Relaxed structures: amorphous Sb46S54

A learned potential made each cell by melting and quenching, and DFT then relaxed it at 0 K.

A cell of the glass, with its volume free (54 S and 46 Sb atoms), relaxed in r2SCAN+rVV10:
100
Lattice="14.3241 0 0 0 14.3241 0 0 0 14.3241" pbc="T T T"
Sb 12.618 14.15 0.209
Sb 6.268 11.826 0.336
S 10.896 12.324 0.321
Sb 2.285 11.325 0.356
S 4.538 4.557 0.46
S 2.617 8.406 0.553
S 2.709 13.818 0.708
Sb 4.801 2.104 0.879
S 0.169 2.425 0.927
S 10.833 3.601 1.027
Sb 13.462 4.605 1.274
Sb 0.375 7.943 1.501
S 11.514 8.912 1.543
Sb 8.546 0.135 1.739
Sb 7.453 2.782 1.874
S 14.054 11.698 2.037
Sb 11.079 1.405 2.15
Sb 8.431 8.1 2.138
Sb 11.596 11.227 2.386
S 1.313 5.83 2.48
S 6.064 7.709 2.79
S 8.51 10.485 2.815
Sb 1.992 0.089 2.947
Sb 3.374 10.541 2.922
S 3.566 2.031 3.049
S 12.795 4.018 3.579
Sb 0.664 9.906 3.671
Sb 10.957 5.804 3.974
S 3.336 12.672 4.187
S 8.897 13.841 4.214
S 12.841 7.394 4.274
S 4.293 5.186 4.44
S 6.971 2.57 4.633
Sb 6.54 6.268 4.712
Sb 6.607 0.128 4.838
Sb 0.349 5.775 4.843
S 9.197 7.73 5.14
Sb 9.186 10.15 5.216
S 1.926 7.778 5.298
S 13.76 1.516 5.479
Sb 4.64 3.103 5.593
Sb 11.4 2.093 5.964
Sb 6.392 10.1 6.048
S 5.82 7.783 6.549
S 2.523 0.363 6.654
Sb 1.508 12.425 6.658
Sb 10.229 5.3 6.821
S 1.968 3.738 7.192
Sb 11.582 7.807 7.222
S 6.695 0.237 7.297
S 3.38 10.894 7.296
Sb 10.433 13.925 7.342
Sb 0.955 8.456 7.447
S 5.88 4.093 7.544
S 12.756 13.17 7.469
Sb 0.638 1.643 7.598
S 13.721 6.553 7.637
S 11.862 3.677 7.788
Sb 7.712 2.448 7.907
Sb 7.222 10.607 8.792
S 2.537 7.249 8.9
Sb 12.725 11.325 9.147
S 1.022 12.586 9.15
S 10.197 11.455 9.18
Sb 1.505 5.002 9.327
S 10.19 0.749 9.522
Sb 4.462 2.228 9.566
S 11.199 8.063 9.667
Sb 3.024 11.121 9.724
S 8.023 6.477 9.815
Sb 5.588 6.87 9.761
S 4.659 12.946 9.895
S 5.47 9.379 10
S 6.863 2.205 10.18
Sb 8.9 8.717 10.299
S 3.559 4.362 10.533
Sb 13.096 1.18 10.914
Sb 10.115 13.108 11.076
S 12.579 12.642 11.242
Sb 13.442 6.894 11.481
S 13.592 3.558 11.703
S 4.077 1.652 11.943
S 14.293 9.156 12.023
S 0.702 0.46 12.235
Sb 4.004 13.519 12.211
S 5.2 6.965 12.275
Sb 2.276 8.162 12.412
S 11.332 0.963 12.728
S 1.137 6.013 12.736
Sb 6.006 4.699 12.828
Sb 1.262 2.772 12.937
Sb 9.651 3.755 13.12
S 11.614 6.692 13.147
S 8.04 11.033 13.223
S 6.189 13.838 13.264
Sb 10.935 9.05 13.45
S 4.422 10.757 13.412
Sb 8.055 8.546 13.572
S 7.998 2.084 13.702
S 8.132 5.542 13.968

A cell of the glass, with its volume free (54 S and 46 Sb atoms), relaxed in r2SCAN+rVV10:
100
Lattice="14.1696 0 0 0 14.1696 0 0 0 14.1696" pbc="T T T"
Sb 5.969 11.553 0.396
Sb 8.623 12.725 0.419
S 13.646 10.101 0.835
S 12.771 4.688 0.934
Sb 6.275 1.606 1.008
Sb 6.439 8.78 1.121
S 1.395 12.895 1.163
Sb 3.573 6.655 1.412
S 0.576 2.055 1.495
Sb 12.397 2.137 1.542
S 11.895 13.362 1.584
Sb 1.778 10.457 1.656
Sb 6.936 4.339 1.93
S 9.413 3.996 1.972
S 1.316 7.352 2.138
Sb 9.899 10.778 2.092
S 7.82 0.399 2.532
S 11.14 7.124 2.625
S 3.891 4.475 2.704
S 4.664 8.272 2.914
S 8.063 9.33 2.931
S 2.837 13.936 3.676
Sb 4.649 1.392 3.845
Sb 12.451 12.629 3.929
S 5.52 11.787 3.984
Sb 9.249 6.622 4.136
Sb 11.964 8.897 4.11
S 1.132 10.419 4.142
Sb 9.322 2.868 4.208
S 10.055 12.081 4.239
S 6.946 3.649 4.313
Sb 1.641 8.032 4.531
S 1.3 4.749 4.774
Sb 6.703 13.768 4.785
S 12.24 0.638 5.032
Sb 3.734 4.774 5.167
S 13.552 7.384 5.219
Sb 0.485 1.435 5.351
Sb 3.309 12.265 5.438
S 10.321 4.756 5.496
Sb 6.342 9.42 5.609
S 10.121 8.387 5.666
S 3.871 2.422 5.9
S 6.936 7.029 6.355
S 1.146 13.644 6.67
S 8.306 1.809 7.035
S 12.965 10.639 6.959
S 4.942 13.471 7.035
Sb 0.432 4.951 7.076
S 4.338 9.69 7.151
S 7.649 10.749 7.238
S 13.802 2.669 7.377
Sb 9.472 13.796 7.378
S 2.629 4.509 8.13
Sb 9.728 3.36 8.305
Sb 8.375 6.914 8.304
Sb 0.462 9.251 8.256
Sb 5.548 11.454 8.412
Sb 12.403 7.426 8.489
Sb 11.317 11.212 8.624
S 11.334 0.573 8.728
S 7.641 4.608 8.681
Sb 4.048 6.561 8.752
Sb 1.389 0.283 9.135
Sb 4.05 1.607 9.214
S 2.422 12.194 9.215
S 8.22 13.289 9.475
S 6.613 7.839 9.832
S 11.012 9.051 9.774
S 2.33 7.618 10.173
S 12.87 12.169 10.278
Sb 13.826 5.886 10.463
S 4.814 5.103 10.586
S 9.283 2.501 10.663
Sb 10.046 0.109 10.834
S 4.958 0.103 10.95
Sb 13.915 10.048 11.022
Sb 2.896 3.528 11.055
S 11.808 4.683 11.39
Sb 3.976 9.344 11.357
Sb 8.347 10.202 11.361
Sb 6.853 2.869 11.564
Sb 2.18 11.562 11.572
S 1.49 0.796 11.944
Sb 13.504 2.69 11.879
S 6.198 11.238 12.131
Sb 6.42 6.952 12.206
S 7.761 4.953 12.639
S 9.885 11.474 12.733
Sb 0.267 7.162 12.917
S 8.438 8.309 12.948
Sb 3.664 0.431 13.025
S 4.227 2.895 13.101
S 7.951 1.55 13.339
S 11.962 1.499 13.297
S 12.071 7.758 13.27
Sb 10.982 5.667 13.614
S 3.569 9.055 13.702
Sb 0.757 4.263 13.962
Sb 13.532 12.415 14.111

A cell of the glass, with its volume free (54 S and 46 Sb atoms), relaxed in r2SCAN+rVV10:
100
Lattice="14.137 0 0 0 14.137 0 0 0 14.137" pbc="T T T"
Sb 0.324 0.191 0.187
S 1.786 12.334 0.151
S 10.86 0.688 0.5
S 4.644 7.536 0.491
Sb 8.31 9.618 0.598
Sb 8.58 1.827 0.651
S 4.727 0.36 0.791
S 8.513 12.102 0.813
Sb 11.857 4.398 0.867
Sb 2.338 6.846 0.925
S 5.889 3.923 1.033
S 14.059 3.389 1.152
S 12.701 6.698 1.422
Sb 12.713 10.473 1.466
Sb 3.609 3.164 1.661
S 9.036 6.413 1.741
Sb 3.439 12.713 1.932
S 6.544 9.853 2.3
S 13.106 12.652 2.559
S 0.497 9.611 2.7
S 2.813 5.29 2.79
Sb 5.566 7.633 2.83
S 10.81 9.658 2.823
Sb 11.3 0.147 2.948
Sb 7.28 0.639 2.971
Sb 8.727 4.18 2.982
S 2.077 0.278 3.061
Sb 10.983 7.131 3.144
S 11.213 3.991 3.221
Sb 9.016 12.504 3.2
S 3.448 8.734 3.418
S 4.615 2.559 3.846
Sb 5.58 11.803 4.58
S 8.765 1.732 4.737
S 14.052 2.068 4.862
Sb 0.448 4.561 4.922
Sb 4.596 4.704 5.105
Sb 14.087 9.947 5.062
S 13.66 7.514 5.222
S 8.536 5.342 5.293
Sb 2.574 0.792 5.473
Sb 3.286 10.066 5.536
S 6.88 8.209 5.677
S 11.885 13.624 5.948
S 1.168 12.945 5.951
Sb 7.697 10.441 6.062
S 4.999 13.73 6.089
S 2.469 4.294 6.343
Sb 12.045 1.998 6.364
Sb 8.145 3.358 6.605
Sb 11.918 6.892 6.829
S 5.701 3.397 6.885
Sb 4.638 7.843 6.852
S 13.151 4.739 7.001
Sb 9.726 13.211 7.07
S 2.088 7.499 8.186
S 13.371 1.781 8.431
S 6.777 10.885 8.362
S 10.966 11.532 8.384
Sb 1.235 12.863 8.382
S 9.499 8.528 8.508
Sb 0.459 9.271 8.529
S 3.204 11.314 8.501
S 9.903 0.959 8.628
Sb 4.794 13.217 8.603
S 2.77 0.612 8.723
S 12.755 7.778 8.973
Sb 7.79 6.889 9.065
S 10.103 4.177 9.335
Sb 5.612 8.864 9.345
Sb 3.742 3.506 9.407
Sb 12.534 3.773 9.79
S 6.839 2.464 9.897
Sb 9.431 10.508 10.037
S 1.486 3.904 10.135
S 4.471 5.871 10.053
Sb 11.763 0.027 10.173
Sb 2.158 6.614 10.552
Sb 9.002 2.653 11.027
Sb 0.92 9.956 11.431
S 11.63 10.284 11.371
S 9.731 13.39 11.529
S 12.053 2.112 11.582
S 11.031 6.497 11.611
S 3.055 8.809 11.606
S 4.416 12.493 11.591
Sb 5.113 2.242 11.681
Sb 8.631 6.913 11.879
S 13.31 13.11 12.459
S 8.184 4.581 12.612
S 6.909 9.762 12.646
S 14.054 8.068 12.705
S 1.796 1.533 12.774
Sb 0.593 3.643 12.79
Sb 5.597 4.855 12.868
Sb 11.647 8.408 13.043
Sb 6.097 13.389 13.179
S 2.679 5.029 13.315
Sb 4.789 10.819 13.381
Sb 11.064 12.484 13.392

A cell of the glass, with its volume free (54 S and 46 Sb atoms), relaxed in r2SCAN+rVV10:
100
Lattice="14.1601 0 0 0 14.1601 0 0 0 14.1601" pbc="T T T"
Sb 3.747 10.702 0.05
S 12.57 3.832 0.362
S 9.916 7.101 0.478
Sb 0.956 3.749 0.648
Sb 6.521 13.59 0.588
S 1.336 6.244 0.804
Sb 12.926 0.722 1.113
S 0.124 12.754 1.219
Sb 7.537 6.894 1.261
S 10.513 14.031 1.304
Sb 6.405 10.8 1.387
Sb 11.621 11.046 1.602
S 12.974 8.978 1.824
S 2.3 9.768 1.796
S 4.816 5.703 2.078
Sb 9.175 1.813 2.252
Sb 10.657 5.718 2.376
S 2.792 0.685 2.45
S 9.386 10.262 2.468
S 8.332 4.992 2.716
S 7.321 0.369 2.799
Sb 2.655 6.715 2.849
Sb 1.085 13.352 3.41
S 2.288 4.433 3.643
Sb 2.795 11.043 3.836
S 12.022 11.793 3.92
S 12.897 3.55 4.048
Sb 9.537 12.131 4.151
Sb 10.809 7.915 4.304
Sb 3.709 1.907 4.402
Sb 13.669 7.533 4.521
S 7.35 7.599 4.639
S 10.457 1.018 4.672
S 6.469 11.368 4.747
Sb 12.953 1.266 5.038
Sb 5.447 9.074 5.072
Sb 0.641 4.368 5.418
Sb 0.614 9.995 5.407
S 7.465 2.377 5.521
S 4.454 14.05 5.574
S 1.584 2.055 5.767
Sb 6.053 4.486 5.911
S 10.282 6.105 5.975
S 9.477 11.219 6.475
Sb 9.916 2.59 6.62
Sb 8.494 7.55 6.879
S 3.006 6.384 7.034
S 13.448 7.406 6.997
Sb 7.189 12.002 7.004
Sb 6.143 0.835 7.127
S 12.942 13.011 7.209
S 12.593 2.249 7.347
S 4.583 3.182 7.282
S 5.6 9.381 7.466
Sb 1.478 8.357 7.706
S 7.26 5.557 7.827
Sb 12.121 10.736 7.926
S 2.56 11.563 7.904
S 9.497 0.581 8.014
Sb 1.832 13.897 8.028
Sb 11.799 0.295 8.896
Sb 2.364 4.736 8.928
Sb 5.075 7.272 8.953
Sb 11.918 5.694 9.124
S 4.045 0.244 9.184
S 10.39 7.624 9.203
S 10.261 3.812 9.287
S 13.825 10.048 9.61
Sb 4.164 11.956 9.743
S 10.868 11.844 9.835
S 0.805 6.458 9.872
S 3.466 8.879 10.195
S 0.733 14.039 10.233
S 4.171 5.164 10.492
S 7.037 7.999 10.551
Sb 8.502 4.487 10.849
Sb 6.589 1.443 11.041
Sb 12.775 11.297 11.433
Sb 9.685 7.073 11.54
S 11.99 5.964 11.594
S 6.736 13.218 11.589
Sb 1.994 12.508 11.71
Sb 3.746 1.998 11.788
Sb 2.291 7.321 11.753
Sb 5.973 9.69 11.911
Sb 12.786 3.109 12.18
S 1.031 3.873 12.371
S 0.83 9.222 12.632
S 11.397 9.608 12.625
S 9.779 3.53 12.75
S 13.015 0.646 12.879
Sb 8.893 13.376 13.136
S 3.206 14.129 13.073
Sb 8.056 1.966 13.512
S 6.916 5.452 13.503
S 4.473 8.441 13.507
Sb 13.042 8.043 13.642
S 7.717 9.824 13.676
Sb 4.454 5.335 13.811
S 4.146 2.919 14.126

A cell of the glass, with its volume free (54 S and 46 Sb atoms), relaxed in r2SCAN+rVV10:
100
Lattice="14.0785 0 0 0 14.0785 0 0 0 14.0785" pbc="T T T"
S 1.429 11.225 0.214
S 0.637 0.792 0.334
S 5.359 5.575 0.32
Sb 13.23 6.944 0.507
S 11.739 10.306 0.5
Sb 7.095 3.79 0.593
Sb 13.535 12.693 0.63
S 7.491 8.464 1.018
Sb 0.018 4.239 1.212
Sb 4.069 13.656 1.462
S 8.953 1.306 1.674
S 4.323 1.985 1.878
Sb 10.883 5.75 1.981
S 4.003 10.234 1.98
S 8.481 11.626 1.972
S 2.165 4.75 2.185
Sb 2.611 7.226 2.294
S 0.257 7.988 2.427
Sb 1.738 10.939 2.634
Sb 10.702 10.759 2.729
S 7.809 4.705 2.777
S 11.296 13.184 3.088
S 2.158 13.386 3.069
S 10.405 7.83 3.17
S 5.729 13.149 3.243
Sb 11.913 2.485 3.356
Sb 8.87 13.646 3.439
S 5.788 7.525 3.793
Sb 5.723 10.035 3.792
S 12.09 4.842 4.005
Sb 3.257 2.185 4.135
Sb 7.031 2.93 4.306
S 2.313 7.662 4.713
S 13.766 1.827 4.805
S 10.173 1.744 5.047
S 4.851 3.882 4.957
Sb 8.801 7.418 5.15
Sb 4.308 13.669 5.214
S 8.651 9.904 5.438
S 12.643 10.372 5.379
Sb 12.656 7.862 5.54
Sb 4.495 7.221 5.864
Sb 12.735 14.05 6.102
S 6.579 0.294 6.17
Sb 4.025 10.083 6.198
S 7.855 4.245 6.26
Sb 1.295 4.818 6.254
S 0.998 13.471 6.697
Sb 10.04 3.3 6.944
S 10.599 7.282 6.888
S 9.552 12.66 7.095
S 2.312 2.75 7.157
Sb 0.364 10.516 7.153
S 13.237 4.635 7.367
Sb 9.941 10.181 7.53
S 13.918 8.131 7.624
S 5.88 10.973 7.577
S 7.034 7.541 7.651
S 2.49 6.029 8.234
S 12.198 1.125 8.271
Sb 6.161 1.176 8.343
S 3.822 13.615 8.388
S 8.807 1.789 8.544
Sb 4.007 4.055 8.512
Sb 1.496 0.14 9.035
S 12.975 11.467 9.007
Sb 10.266 13.838 9.092
Sb 7.479 9.47 9.197
Sb 7.801 5.835 9.273
Sb 13.943 3.679 9.569
S 2.511 10.371 9.551
Sb 4.601 11.756 9.91
S 6.967 13.557 9.978
Sb 0.468 6.434 10.173
S 3.19 2.889 10.526
Sb 11.3 4.383 10.512
S 8.933 7.571 10.469
Sb 4.354 7.931 10.508
S 5.636 5.723 10.605
Sb 11.807 8.892 10.733
Sb 0.695 11.673 10.729
S 12.251 6.428 11.586
Sb 5.709 0.717 11.829
S 13.923 9.306 11.772
S 3.746 13.416 11.894
Sb 13.722 1.168 12.22
S 9.462 1.563 12.173
Sb 2.345 6.761 12.297
S 8.629 10.649 12.319
S 12.488 12.995 12.507
Sb 3.182 4.039 12.743
S 4.854 8.926 12.737
S 0.626 3.785 12.893
Sb 11.418 2.849 12.963
Sb 6.972 6.949 13.124
Sb 10.18 8.938 13.189
S 8.731 5.125 13.418
S 6.802 13.545 13.631
Sb 6.644 10.401 13.883
Sb 9.282 13.805 13.853

A cell of the glass, with its volume free (54 S and 46 Sb atoms), relaxed in r2SCAN+rVV10:
100
Lattice="14.1967 0 0 0 14.1967 0 0 0 14.1967" pbc="T T T"
S 5.378 2.32 0.053
S 7.957 12.917 0.051
S 11.586 4.161 0.208
Sb 2.786 7.419 0.78
Sb 8.234 10.114 0.977
S 5.083 8.114 1.519
S 2.922 5.032 1.576
S 13.887 9.425 1.591
S 8.625 7.723 1.653
Sb 13.365 11.797 1.881
Sb 1.672 0.547 2.005
S 1.713 12.274 2.018
Sb 5.703 1.096 2.139
Sb 11.617 8.407 2.08
S 10.443 10.678 2.072
Sb 9.154 13.646 2.109
S 13.456 0.78 2.407
S 8.05 1.706 2.431
Sb 5.234 5.226 2.396
Sb 11.845 3.818 2.674
S 13.325 5.834 2.694
S 9.787 4.965 3.352
S 7.422 12.504 3.372
S 4.725 2.961 3.502
Sb 5.277 9.11 3.806
S 2.282 7.351 3.995
Sb 8.017 8.17 4.034
Sb 0.965 5.268 4.324
S 13.003 11.499 4.326
S 2.311 0.841 4.435
Sb 1.019 10.36 4.627
S 10.915 0.22 4.839
Sb 8.931 10.929 4.775
Sb 13.388 0.259 4.871
Sb 4.444 6.571 4.922
Sb 11.042 7.609 4.984
Sb 3.563 13.061 5.245
S 13.414 2.78 5.357
Sb 9.333 3.663 5.476
S 7.103 4.718 5.642
S 7.213 1.154 6.001
Sb 5.503 2.856 6.089
Sb 13.575 6.946 6.243
S 6.894 10.805 6.277
S 1.71 11.977 6.367
S 0.362 9.115 6.637
S 10.563 9.345 6.639
S 2.287 4.099 6.754
Sb 0.738 2.178 7.238
S 10.24 5.201 7.167
S 7.194 7.671 7.202
S 4.027 0.101 7.348
Sb 10.773 0.555 7.347
Sb 6.391 13.744 7.849
S 3.214 7.128 7.88
Sb 11.998 11.31 7.942
S 9.798 12.511 7.853
S 12.951 13.88 7.933
Sb 8.007 9.741 8.237
Sb 8.218 5.869 8.542
S 13.353 3.244 8.7
S 3.846 10.425 8.795
S 5.258 4.122 8.854
Sb 2.877 4.967 8.964
Sb 13.984 6.448 9.123
S 8.403 2.177 9.388
S 0.289 8.805 9.764
S 9.597 7.45 9.87
Sb 5.862 11.198 9.852
Sb 3.467 8.319 10.052
S 11.23 10.609 10.234
S 2.382 1.937 10.256
S 5.839 7.531 10.255
Sb 11.462 5.893 10.407
Sb 6.719 0.783 10.513
S 1.138 12.587 10.52
Sb 3.237 13.853 10.57
Sb 13.989 1.649 10.736
Sb 5.074 3.196 11.122
S 11.29 1.058 11.198
Sb 9.663 3.041 11.324
Sb 13.167 9.802 11.543
S 13.779 3.977 11.568
S 7.1 4.524 11.919
Sb 9.432 12.248 12.271
Sb 6.079 7.767 12.662
S 2.936 10.054 12.704
Sb 5.315 10.63 12.734
Sb 11.883 7.478 12.794
S 9.068 9.854 12.824
S 3.922 6.599 12.926
Sb 1.458 12.108 12.947
S 8.704 1.698 13.118
S 3.325 13.704 13.07
S 14.189 6.718 13.305
S 0.035 0.851 13.37
S 11.607 12.438 13.37
Sb 11.818 0.727 13.634
Sb 14.032 4.321 13.957
Sb 7.509 3.577 14.191
